Relaxed structures: Sc6Te2S

In Sc6Te2S, every Sc atom was replaced by Al or In. Each began in the structure of Sc6Te2S, and the atoms and the lattice relaxed within its symmetry.

Al6Te2S (C2/m), held on the lattice of Sc6Te2S, relaxed in PBEsol (VASP):
{"group": "C2/m", "cell": {"a": 11.287, "b": 3.766, "c": 9.037, "beta": 92.14}, "sites": [["Al", "4i", 0.0181, 0, 0.2727], ["Al", "4i", 0.1059, 0.5, 0.5933], ["Al", "4i", 0.1644, 0.5, 0.9257], ["S", "2a", 0, 0, 0], ["Te", "4i", 0.2041, 0.5, 0.3059]]}
